Relaxed structures: P4132 Ta3Al2C(100) on R-3m RbSmS2(0001)

3 cells of Ta3Al2C(100) on 10 of RbSmS2(0001), with [010] along [1-100]; the film is strained by +1.8% and −2.1% in the plane and +0.2% along its normal. The learned potential PET-MAD placed the film on the substrate, for up to three pairs of terminations. DFT then relaxed up to 6 Å on each side of the interface, with the rest of the substrate held and the rest of the film rigid, and the same atoms of each slab alone.

The interface (42 Al, 21 C, 30 Rb, 60 S, 30 Sm and 63 Ta atoms), relaxed in r2SCAN+rVV10:
246
Lattice="-6.2074 -3.5839 0 10.3457 -17.9193 0 0 0 50.4" pbc="T T F"
Rb 6.176 -17.939 7.369
Rb 4.107 -14.355 7.369
Rb 2.038 -10.771 7.369
Rb -0.031 -7.187 7.369
Rb -2.1 -3.603 7.369
S 4.147 -19.108 9.425
S 2.078 -15.524 9.425
S 6.189 -15.539 9.387
S 4.12 -11.955 9.387
S 0.008 -11.94 9.425
S -2.061 -8.356 9.425
S 2.051 -8.371 9.387
S -4.13 -4.772 9.425
S -0.018 -4.787 9.387
S -2.087 -1.204 9.387
Sm 8.29 -16.719 10.809
Sm 6.221 -13.135 10.809
Sm 4.152 -9.551 10.809
Sm 2.083 -5.967 10.809
Sm 0.013 -2.383 10.809
Sm 4.112 -16.738 10.863
Sm 2.043 -13.154 10.863
Sm -0.026 -9.57 10.863
Sm -2.095 -5.986 10.863
Sm -4.164 -2.402 10.863
S 6.221 -17.909 12.285
S 4.152 -14.325 12.285
S 8.258 -14.344 12.282
S 6.189 -10.76 12.282
S 2.083 -10.741 12.285
S 0.014 -7.157 12.285
S 4.119 -7.176 12.282
S -2.055 -3.574 12.285
S 2.05 -3.592 12.282
S -0.019 -0.009 12.282
Rb 4.138 -19.114 14.579
Rb 2.069 -15.53 14.579
Rb 6.207 -15.53 14.579
Rb 0 -11.946 14.579
Rb 4.138 -11.946 14.579
Rb -2.069 -8.362 14.579
Rb 2.069 -8.362 14.579
Rb -4.138 -4.779 14.579
Rb 0 -4.779 14.579
Rb -2.069 -1.195 14.579
S 4.138 -16.725 16.889
S 8.277 -16.725 16.889
S 2.069 -13.141 16.889
S 6.207 -13.141 16.889
S 0 -9.557 16.889
S 4.138 -9.557 16.889
S -2.069 -5.973 16.889
S 2.069 -5.973 16.889
S -4.138 -2.389 16.889
S 0 -2.389 16.889
Sm 6.207 -17.919 18.395
Sm 4.138 -14.335 18.395
Sm 8.277 -14.335 18.395
Sm 2.069 -10.752 18.395
Sm 6.207 -10.752 18.395
Sm 0 -7.168 18.395
Sm 4.138 -7.168 18.395
Sm -2.069 -3.584 18.395
Sm 2.069 -3.584 18.395
Sm 0 0 18.395
S 4.138 -19.114 19.901
S 2.069 -15.53 19.901
S 6.207 -15.53 19.901
S 0 -11.946 19.901
S 4.138 -11.946 19.901
S -2.069 -8.362 19.901
S 2.069 -8.362 19.901
S -4.138 -4.779 19.901
S 0 -4.779 19.901
S -2.069 -1.195 19.901
Rb 4.138 -16.725 22.211
Rb 8.277 -16.725 22.211
Rb 2.069 -13.141 22.211
Rb 6.207 -13.141 22.211
Rb 0 -9.557 22.211
Rb 4.138 -9.557 22.211
Rb -2.069 -5.973 22.211
Rb 2.069 -5.973 22.211
Rb -4.138 -2.389 22.211
Rb 0 -2.389 22.211
S 4.111 -14.3 24.393
S -2.073 -3.622 24.415
S 2.135 -17.994 24.535
S 6.317 -17.864 24.541
S 0.005 -14.318 24.452
S 2.058 -10.743 24.483
S 0.015 -7.18 24.465
S 4.144 -7.179 24.487
S -4.127 -7.138 24.452
S 4.1 -21.416 24.57
Sm 6.064 -15.332 25.833
Sm -1.982 -1.424 25.865
Sm 4.337 -18.991 25.961
Sm 2.025 -15.503 25.98
Sm -0.026 -11.945 26.024
Sm 4.121 -11.849 25.989
Sm -2.068 -8.376 26
Sm 2.096 -8.355 26.023
Sm -4.147 -4.829 26.029
Sm 0.075 -4.836 25.966
S 6.284 -20.256 27.411
S 4.204 -16.639 27.358
S 2.106 -13.173 27.412
S 6.23 -13.124 27.355
S -0.004 -9.548 27.426
S -2.051 -5.951 27.418
S 0.009 -2.396 27.402
S 2.077 -5.944 27.469
S 4.142 -9.585 27.554
S 8.696 -16.311 29.301
Rb 4.359 -14.254 29.477
Rb 0.002 -7.163 29.505
Rb -1.976 -3.523 29.484
Rb 1.831 -10.958 29.553
Rb 5.707 -18.044 29.698
Ta 8.484 -16.2 31.573
Ta 5.021 -10.18 31.745
Al 2.271 -16.913 31.812
Al -1.183 -10.931 31.781
Al -4.654 -5 31.792
Ta 1.576 -4.226 31.773
C 6.505 -16.084 32.156
C 3.065 -10.07 32.183
C -0.39 -4.14 32.17
Ta 5.16 -20.287 32.461
Ta 1.726 -14.274 32.477
Al 5.948 -12.745 32.52
Ta -1.742 -8.311 32.514
Al 2.485 -6.794 32.512
Al -0.984 -0.836 32.492
Ta 4.603 -15.478 32.847
Ta 1.16 -9.446 32.853
Ta -2.303 -3.496 32.855
Ta 6.687 -17.941 33.349
Ta 3.248 -11.964 33.342
Ta -0.211 -5.999 33.359
Al 3.813 -18.113 33.516
Al 0.375 -12.111 33.53
Al -3.087 -6.148 33.55
C 3.199 -14.103 33.916
C -0.256 -8.134 33.944
C -3.725 -2.163 33.93
Ta 7.179 -15.048 33.991
Ta 3.757 -9.087 34.019
Ta 0.296 -3.128 34.014
Al 9.307 -16.909 34.357
Al 5.872 -10.912 34.369
Al 2.413 -4.952 34.379
Ta 2.171 -16.008 34.57
Ta -1.282 -10.039 34.575
Ta -4.745 -4.067 34.57
Ta 4.909 -13.703 35.142
Ta 1.46 -7.729 35.16
Ta -1.998 -1.758 35.154
Al 4.976 -16.599 35.334
Al 1.54 -10.613 35.339
Al -1.915 -4.643 35.342
Ta 5.475 -19.35 35.725
C 7.041 -13.76 35.723
Ta 2.025 -13.374 35.721
C 3.594 -7.78 35.738
Ta -1.425 -7.402 35.731
C 0.136 -1.814 35.73
Al 7.403 -17.154 36.096
Al 3.96 -11.184 36.102
Al 0.504 -5.21 36.108
Ta 2.775 -18.26 36.315
Ta -0.667 -12.282 36.319
Ta -4.125 -6.31 36.324
Ta 10.158 -17.974 36.966
Ta 6.714 -12.004 36.964
Ta 3.265 -6.026 36.97
Al 3.457 -15.455 37.133
Al 0.009 -9.482 37.133
Al -3.44 -3.509 37.133
C 4.162 -19.459 37.529
Ta 6.304 -14.884 37.499
C 0.713 -13.486 37.529
Ta 2.856 -8.911 37.499
C -2.735 -7.513 37.529
Ta -0.593 -2.938 37.499
Al 7.605 -19.04 37.905
Al 4.156 -13.066 37.905
Al 0.708 -7.093 37.905
Ta 5.131 -17.549 38.07
Ta 1.682 -11.576 38.07
Ta -1.766 -5.603 38.07
Ta 8.531 -16.305 38.68
Ta 5.083 -10.332 38.68
Ta 1.634 -4.359 38.68
Al 2.278 -16.981 38.877
Al -1.171 -11.008 38.877
Al -4.62 -5.034 38.877
Ta 5.242 -20.181 39.294
C 6.379 -16.21 39.258
Ta 1.793 -14.208 39.294
C 2.93 -10.236 39.258
Ta -1.655 -8.235 39.294
C -0.518 -4.263 39.258
Al 6.067 -12.797 39.667
Al 2.618 -6.824 39.667
Al -0.83 -0.851 39.667
Ta 4.473 -15.272 39.853
Ta 1.024 -9.299 39.853
Ta -2.425 -3.326 39.853
Ta 6.796 -17.99 40.448
Ta 3.348 -12.017 40.448
Ta -0.101 -6.044 40.448
Al 3.822 -18.074 40.655
Al 0.373 -12.101 40.655
Al -3.075 -6.128 40.655
Ta 7.193 -15.108 40.933
Ta 3.744 -9.135 40.933
Ta 0.296 -3.162 40.933
C 3.187 -14.139 41.12
C -0.261 -8.166 41.12
C -3.71 -2.193 41.12
Al 9.353 -16.901 41.49
Al 5.905 -10.928 41.49
Al 2.456 -4.955 41.49
Ta 2.091 -16.01 41.593
Ta -1.357 -10.037 41.593
Ta -4.806 -4.064 41.593
Ta 5.131 -13.652 42.231
Ta 1.683 -7.679 42.231
Ta -1.766 -1.706 42.231
Ta 5.46 -19.259 42.576
Al 4.798 -16.541 42.578
Ta 2.011 -13.286 42.576
Al 1.349 -10.568 42.578
Ta -1.437 -7.313 42.576
Al -2.099 -4.595 42.578
C 7.131 -13.879 42.763
C 3.683 -7.906 42.763
C 0.234 -1.933 42.763
Ta 2.655 -18.333 43.215
Al 7.36 -17.2 43.17
Ta -0.794 -12.36 43.215
Al 3.911 -11.227 43.17
Ta -4.242 -6.387 43.215
Al 0.463 -5.254 43.17

The strained slab of P4132 Ta3Al2C(100) alone (42 Al, 21 C and 63 Ta atoms), relaxed in r2SCAN+rVV10:
126
Lattice="-6.2074 -3.5839 0 10.3457 -17.9193 0 0 0 25.6" pbc="T T F"
Al 2.308 -16.908 7.072
Ta 8.473 -16.157 7.079
Al -1.14 -10.935 7.072
Ta 5.024 -10.184 7.079
Al -4.589 -4.962 7.072
Ta 1.575 -4.21 7.079
C 6.522 -16.082 7.498
C 3.074 -10.109 7.498
C -0.375 -4.136 7.498
Ta 5.177 -20.231 7.763
Ta 1.728 -14.258 7.763
Al 5.955 -12.747 7.778
Ta -1.72 -8.285 7.763
Al 2.507 -6.774 7.778
Al -0.942 -0.8 7.778
Ta 4.626 -15.438 8.103
Ta 1.177 -9.465 8.103
Ta -2.271 -3.492 8.103
Ta 6.717 -17.939 8.658
Ta 3.269 -11.966 8.658
Ta -0.18 -5.993 8.658
Al 3.836 -18.082 8.853
Al 0.387 -12.109 8.853
Al -3.062 -6.136 8.853
C 3.209 -14.104 9.206
C -0.24 -8.131 9.206
C -3.688 -2.158 9.206
Ta 7.215 -15.05 9.312
Ta 3.767 -9.077 9.312
Ta 0.318 -3.104 9.312
Al 9.334 -16.888 9.667
Al 5.885 -10.915 9.667
Al 2.437 -4.942 9.667
Ta 2.182 -15.995 9.857
Ta -1.267 -10.022 9.857
Ta -4.716 -4.049 9.857
Ta 4.919 -13.696 10.439
Ta 1.47 -7.723 10.439
Ta -1.978 -1.75 10.439
Al 5.004 -16.57 10.632
Al 1.556 -10.598 10.632
Al -1.893 -4.624 10.632
Ta 5.493 -19.336 11.017
C 7.059 -13.735 11.028
Ta 2.044 -13.363 11.017
C 3.61 -7.762 11.028
Ta -1.405 -7.39 11.017
C 0.162 -1.789 11.028
Al 7.425 -17.142 11.402
Al 3.976 -11.169 11.402
Al 0.528 -5.196 11.402
Ta 2.795 -18.239 11.615
Ta -0.653 -12.266 11.615
Ta -4.102 -6.293 11.615
Ta 10.177 -17.954 12.258
Ta 6.729 -11.981 12.258
Ta 3.28 -6.008 12.258
Al 3.477 -15.438 12.426
Al 0.028 -9.464 12.426
Al -3.42 -3.491 12.426
C 4.181 -19.441 12.822
Ta 6.324 -14.867 12.792
C 0.733 -13.468 12.822
Ta 2.875 -8.893 12.792
C -2.716 -7.495 12.822
Ta -0.573 -2.92 12.792
Al 7.624 -19.022 13.198
Al 4.176 -13.049 13.198
Al 0.727 -7.076 13.198
Ta 5.151 -17.531 13.363
Ta 1.702 -11.558 13.363
Ta -1.746 -5.585 13.363
Ta 8.551 -16.287 13.974
Ta 5.103 -10.314 13.974
Ta 1.654 -4.341 13.974
Al 2.297 -16.963 14.171
Al -1.151 -10.99 14.171
Al -4.6 -5.017 14.171
Ta 5.262 -20.163 14.587
C 6.398 -16.192 14.551
Ta 1.813 -14.19 14.587
C 2.95 -10.219 14.551
Ta -1.635 -8.217 14.587
C -0.499 -4.246 14.551
Al 6.087 -12.78 14.96
Al 2.638 -6.806 14.96
Al -0.81 -0.833 14.96
Ta 4.492 -15.255 15.147
Ta 1.044 -9.281 15.147
Ta -2.405 -3.308 15.147
Ta 6.816 -17.972 15.741
Ta 3.367 -11.999 15.741
Ta -0.081 -6.026 15.741
Al 3.842 -18.056 15.948
Al 0.393 -12.083 15.948
Al -3.055 -6.11 15.948
Ta 7.212 -15.09 16.226
Ta 3.764 -9.117 16.226
Ta 0.315 -3.144 16.226
C 3.207 -14.122 16.413
C -0.241 -8.149 16.413
C -3.69 -2.176 16.413
Al 9.373 -16.883 16.783
Al 5.924 -10.91 16.783
Al 2.476 -4.937 16.783
Ta 2.111 -15.992 16.886
Ta -1.338 -10.02 16.886
Ta -4.786 -4.046 16.886
Ta 5.151 -13.634 17.524
Ta 1.703 -7.661 17.524
Ta -1.746 -1.688 17.524
Ta 5.48 -19.241 17.87
Al 4.818 -16.523 17.871
Ta 2.031 -13.268 17.87
Al 1.369 -10.55 17.871
Ta -1.417 -7.295 17.87
Al -2.08 -4.577 17.871
C 7.151 -13.862 18.057
C 3.702 -7.888 18.057
C 0.254 -1.915 18.057
Ta 2.675 -18.315 18.508
Al 7.38 -17.183 18.463
Ta -0.774 -12.342 18.508
Al 3.931 -11.21 18.463
Ta -4.222 -6.369 18.508
Al 0.482 -5.236 18.463

The interface (42 Al, 21 C, 30 Rb, 60 S, 30 Sm and 63 Ta atoms), relaxed in r2SCAN+rVV10:
246
Lattice="-6.2074 -3.5839 0 10.3457 -17.9193 0 0 0 50.4" pbc="T T F"
Rb 6.176 -17.939 6.834
Rb 4.107 -14.355 6.834
Rb 2.038 -10.771 6.834
Rb -0.031 -7.187 6.834
Rb -2.1 -3.603 6.834
S 4.147 -19.108 8.89
S 2.078 -15.524 8.89
S 6.189 -15.539 8.853
S 4.12 -11.955 8.853
S 0.008 -11.94 8.89
S -2.061 -8.356 8.89
S 2.051 -8.371 8.853
S -4.13 -4.772 8.89
S -0.018 -4.787 8.853
S -2.087 -1.204 8.853
Sm 4.112 -16.738 10.328
Sm 8.29 -16.719 10.274
Sm 2.043 -13.154 10.328
Sm 6.221 -13.135 10.274
Sm -0.026 -9.57 10.328
Sm 4.152 -9.551 10.274
Sm -2.095 -5.986 10.328
Sm 2.083 -5.967 10.274
Sm -4.164 -2.402 10.328
Sm 0.013 -2.383 10.274
S 8.258 -14.344 11.747
S 6.189 -10.76 11.747
S 4.119 -7.176 11.747
S 2.05 -3.592 11.747
S -0.019 -0.009 11.747
S 6.221 -17.909 11.751
S 4.152 -14.325 11.751
S 2.083 -10.741 11.751
S 0.014 -7.157 11.751
S -2.055 -3.574 11.751
Rb 4.138 -19.114 14.044
Rb 2.069 -15.53 14.044
Rb 6.207 -15.53 14.044
Rb 0 -11.946 14.044
Rb 4.138 -11.946 14.044
Rb -2.069 -8.362 14.044
Rb 2.069 -8.362 14.044
Rb -4.138 -4.779 14.044
Rb 0 -4.779 14.044
Rb -2.069 -1.195 14.044
S 4.138 -16.725 16.354
S 8.277 -16.725 16.354
S 2.069 -13.141 16.354
S 6.207 -13.141 16.354
S 0 -9.557 16.354
S 4.138 -9.557 16.354
S -2.069 -5.973 16.354
S 2.069 -5.973 16.354
S -4.138 -2.389 16.354
S 0 -2.389 16.354
Sm 6.207 -17.919 17.86
Sm 4.138 -14.335 17.86
Sm 8.277 -14.335 17.86
Sm 2.069 -10.752 17.86
Sm 6.207 -10.752 17.86
Sm 0 -7.168 17.86
Sm 4.138 -7.168 17.86
Sm -2.069 -3.584 17.86
Sm 2.069 -3.584 17.86
Sm 0 0 17.86
S 4.138 -19.114 19.366
S 2.069 -15.53 19.366
S 6.207 -15.53 19.366
S 0 -11.946 19.366
S 4.138 -11.946 19.366
S -2.069 -8.362 19.366
S 2.069 -8.362 19.366
S -4.138 -4.779 19.366
S 0 -4.779 19.366
S -2.069 -1.195 19.366
Rb 4.138 -16.725 21.676
Rb 8.277 -16.725 21.676
Rb 2.069 -13.141 21.676
Rb 6.207 -13.141 21.676
Rb 0 -9.557 21.676
Rb 4.138 -9.557 21.676
Rb -2.069 -5.973 21.676
Rb 2.069 -5.973 21.676
Rb -4.138 -2.389 21.676
Rb 0 -2.389 21.676
S 4.157 -21.489 23.942
S 0.014 -14.337 23.94
S 2.068 -10.759 23.931
S -2.061 -10.735 23.94
S -2.064 -3.595 23.944
S 2.078 -17.912 23.957
S 6.202 -17.916 23.95
S 4.132 -14.344 23.952
S -4.124 -7.17 23.955
S -0.016 -7.165 23.951
Sm 4.155 -11.943 25.446
Sm 2.089 -8.35 25.422
Sm -2.042 -1.184 25.43
Sm 4.121 -19.123 25.476
Sm 2.047 -15.53 25.5
Sm 6.227 -15.513 25.458
Sm -0.008 -11.963 25.464
Sm -2.094 -8.37 25.495
Sm -4.136 -4.79 25.487
Sm 0.02 -4.773 25.467
S 4.134 -16.706 26.921
S 2.08 -13.118 26.948
S 6.195 -13.136 26.946
S 0.015 -9.569 26.883
S 4.139 -9.553 26.899
S -4.113 -2.395 26.912
S 0.01 -2.378 26.901
S 8.282 -16.738 26.956
S -2.051 -5.961 26.968
S 2.063 -5.993 26.971
Rb 6.126 -17.961 28.897
Rb 2.087 -10.636 28.966
Rb -0.035 -7.329 29.001
Rb -1.966 -3.476 29.036
Rb 4.146 -14.33 29.075
C 4.153 -15.757 31.903
C 0.706 -9.78 31.879
C -2.771 -3.825 31.936
Ta 9.784 -17.08 31.974
Ta 6.332 -11.112 31.977
Ta 2.883 -5.151 31.978
Al 3.496 -11.583 32.144
Al 0.036 -5.559 32.149
Al 6.947 -17.522 32.189
Ta 4.056 -17.75 32.279
Ta 0.607 -11.774 32.281
Ta -2.824 -5.825 32.266
Ta 2.833 -14.48 32.765
Ta -0.616 -8.516 32.754
Ta -4.065 -2.5 32.758
Al 7.469 -13.382 33.005
Al 4.018 -7.415 33.003
Al 0.57 -1.437 32.99
C 4.354 -19.504 33.474
C 0.912 -13.536 33.468
C -2.532 -7.572 33.471
Ta 5.459 -15.527 33.578
Ta 2.013 -9.556 33.564
Ta -1.444 -3.58 33.584
Al 8.492 -18.704 33.895
Al 5.04 -12.729 33.892
Al 1.583 -6.757 33.882
Ta 8.377 -15.798 34.008
Ta 4.929 -9.832 33.999
Ta 1.487 -3.852 33.998
Ta 5.562 -18.156 34.668
Ta 2.117 -12.185 34.661
Ta -1.334 -6.212 34.659
Al 3.104 -16.662 34.835
Al -0.343 -10.691 34.831
Al -3.792 -4.717 34.828
Ta 4.426 -20.826 35.237
C 6.584 -16.268 35.24
Ta 0.976 -14.852 35.242
C 3.131 -10.296 35.23
Ta -2.473 -8.882 35.242
C -0.309 -4.324 35.235
Al 3.824 -14.263 35.597
Al 0.375 -8.29 35.592
Al -3.075 -2.318 35.594
Ta 6.775 -14.127 35.817
Ta 3.325 -8.158 35.814
Ta -0.12 -2.183 35.816
Ta 7.936 -17.432 36.456
Ta 4.485 -11.457 36.452
Ta 1.039 -5.487 36.452
Al 3.311 -18.544 36.617
Al -0.138 -12.571 36.614
Al -3.585 -6.598 36.613
Ta 5.23 -16.34 36.986
C 6.413 -12.35 37.025
Ta 1.78 -10.367 36.983
C 2.966 -6.379 37.024
Ta -1.668 -4.393 36.982
C -0.481 -0.403 37.023
Al 5.732 -19.128 37.407
Al 2.284 -13.155 37.407
Al -1.165 -7.182 37.407
Ta 2.339 -16.039 37.568
Ta -1.11 -10.066 37.568
Ta -4.558 -4.092 37.568
Ta 5.132 -13.704 38.219
Ta 1.683 -7.731 38.219
Ta -1.765 -1.758 38.219
Al 7.601 -15.202 38.362
Al 4.153 -9.229 38.362
Al 0.704 -3.256 38.362
Ta 9.769 -17.014 38.779
C 4.166 -15.609 38.763
Ta 6.321 -11.041 38.779
C 0.717 -9.636 38.763
Ta 2.872 -5.068 38.779
C -2.731 -3.663 38.763
Al 6.903 -17.595 39.162
Al 3.454 -11.621 39.162
Al 0.006 -5.648 39.162
Ta 3.978 -17.716 39.342
Ta 0.529 -11.743 39.342
Ta -2.919 -5.77 39.342
Ta 2.808 -14.407 39.976
Ta -0.641 -8.434 39.976
Ta -4.089 -2.461 39.976
Al 7.452 -13.311 40.155
Al 4.004 -7.338 40.155
Al 0.555 -1.365 40.155
C 4.322 -19.485 40.549
Ta 5.51 -15.491 40.541
C 0.873 -13.512 40.549
Ta 2.061 -9.518 40.541
C -2.576 -7.539 40.549
Ta -1.387 -3.545 40.541
Al 8.48 -18.713 40.947
Al 5.032 -12.74 40.947
Al 1.583 -6.766 40.947
Ta 8.381 -15.803 41.037
Ta 4.932 -9.83 41.037
Ta 1.483 -3.857 41.037
Ta 5.573 -18.082 41.766
Ta 2.125 -12.109 41.766
Ta -1.324 -6.136 41.766
Al 3.133 -16.649 41.993
Al -0.315 -10.676 41.993
Al -3.764 -4.703 41.993
Ta 4.401 -20.869 42.151
Ta 0.953 -14.896 42.151
Ta -2.496 -8.923 42.151
C 6.555 -16.232 42.369
C 3.106 -10.259 42.369
C -0.342 -4.286 42.369
Ta 6.794 -14.184 42.787
Al 3.795 -14.107 42.779
Ta 3.346 -8.211 42.787
Al 0.346 -8.134 42.779
Al -3.102 -2.161 42.779
Ta -0.103 -2.238 42.787
Ta 8.026 -17.389 43.324
Ta 4.577 -11.416 43.324
Ta 1.129 -5.443 43.324
Al 3.345 -18.719 43.613
Al -0.104 -12.746 43.613
Al -3.553 -6.773 43.613

The strained slab of P4132 Ta3Al2C(100) alone (42 Al, 21 C and 63 Ta atoms), relaxed in r2SCAN+rVV10:
126
Lattice="-6.2074 -3.5839 0 10.3457 -17.9193 0 0 0 25.6" pbc="T T F"
C 4.141 -15.776 6.946
C 0.692 -9.804 6.947
C -2.757 -3.83 6.947
Ta 9.769 -17.106 7.022
Ta 6.32 -11.133 7.022
Ta 2.872 -5.16 7.022
Al 6.924 -17.538 7.126
Al 3.476 -11.565 7.126
Al 0.027 -5.592 7.126
Ta 4.071 -17.768 7.278
Ta 0.623 -11.795 7.278
Ta -2.826 -5.822 7.278
Ta 2.838 -14.466 7.77
Ta -0.611 -8.493 7.77
Ta -4.059 -2.52 7.769
Al 7.472 -13.389 8.025
Al 4.024 -7.416 8.025
Al 0.575 -1.443 8.025
C 4.361 -19.514 8.492
C 0.912 -13.541 8.492
C -2.536 -7.567 8.492
Ta 5.457 -15.533 8.591
Ta 2.009 -9.56 8.591
Ta -1.44 -3.587 8.591
Al 8.476 -18.707 8.901
Al 5.027 -12.734 8.901
Al 1.579 -6.761 8.901
Ta 8.379 -15.805 9.018
Ta 4.931 -9.832 9.018
Ta 1.482 -3.859 9.018
Ta 5.561 -18.161 9.677
Ta 2.113 -12.188 9.677
Ta -1.336 -6.215 9.677
Al 3.108 -16.667 9.847
Al -0.341 -10.694 9.847
Al -3.789 -4.721 9.847
Ta 4.424 -20.832 10.258
C 6.585 -16.277 10.252
Ta 0.976 -14.859 10.258
C 3.136 -10.304 10.252
Ta -2.473 -8.886 10.258
C -0.312 -4.331 10.252
Al 3.824 -14.268 10.61
Al 0.376 -8.295 10.61
Al -3.073 -2.322 10.61
Ta 6.776 -14.137 10.832
Ta 3.327 -8.164 10.832
Ta -0.121 -2.191 10.832
Ta 7.936 -17.439 11.47
Ta 4.487 -11.466 11.47
Ta 1.038 -5.493 11.47
Al 3.311 -18.551 11.631
Al -0.137 -12.578 11.631
Al -3.586 -6.605 11.631
Ta 5.23 -16.347 12.001
C 6.414 -12.358 12.04
Ta 1.782 -10.373 12.001
C 2.966 -6.385 12.04
Ta -1.667 -4.4 12.001
C -0.483 -0.412 12.04
Al 5.732 -19.136 12.423
Al 2.283 -13.162 12.423
Al -1.165 -7.189 12.423
Ta 2.339 -16.046 12.584
Ta -1.11 -10.073 12.584
Ta -4.559 -4.1 12.584
Ta 5.131 -13.712 13.235
Ta 1.683 -7.739 13.235
Ta -1.766 -1.766 13.235
Al 7.601 -15.21 13.378
Al 4.152 -9.236 13.378
Al 0.704 -3.263 13.378
Ta 9.769 -17.021 13.794
C 4.165 -15.616 13.779
Ta 6.32 -11.048 13.794
C 0.717 -9.643 13.779
Ta 2.872 -5.075 13.794
C -2.732 -3.67 13.779
Al 6.902 -17.602 14.178
Al 3.454 -11.629 14.178
Al 0.005 -5.656 14.178
Ta 3.977 -17.724 14.358
Ta 0.529 -11.75 14.358
Ta -2.92 -5.777 14.358
Ta 2.807 -14.414 14.992
Ta -0.641 -8.441 14.992
Ta -4.09 -2.468 14.992
Al 7.452 -13.318 15.171
Al 4.003 -7.345 15.171
Al 0.555 -1.372 15.171
C 4.321 -19.492 15.565
Ta 5.509 -15.498 15.556
C 0.873 -13.519 15.565
Ta 2.061 -9.525 15.556
C -2.576 -7.546 15.565
Ta -1.388 -3.552 15.556
Al 8.48 -18.72 15.963
Al 5.031 -12.747 15.963
Al 1.583 -6.774 15.963
Ta 8.38 -15.81 16.053
Ta 4.932 -9.837 16.053
Ta 1.483 -3.864 16.053
Ta 5.573 -18.09 16.782
Ta 2.124 -12.117 16.782
Ta -1.324 -6.144 16.782
Al 3.133 -16.657 17.009
Al -0.316 -10.684 17.009
Al -3.764 -4.711 17.009
Ta 4.401 -20.876 17.167
Ta 0.952 -14.903 17.167
Ta -2.496 -8.93 17.167
C 6.554 -16.239 17.385
C 3.106 -10.266 17.385
C -0.343 -4.293 17.385
Ta 6.794 -14.191 17.803
Al 3.795 -14.114 17.795
Ta 3.345 -8.218 17.803
Al 0.346 -8.141 17.795
Al -3.103 -2.168 17.795
Ta -0.103 -2.245 17.803
Ta 8.025 -17.396 18.34
Ta 4.577 -11.423 18.34
Ta 1.128 -5.45 18.34
Al 3.344 -18.726 18.629
Al -0.105 -12.753 18.629
Al -3.553 -6.78 18.629
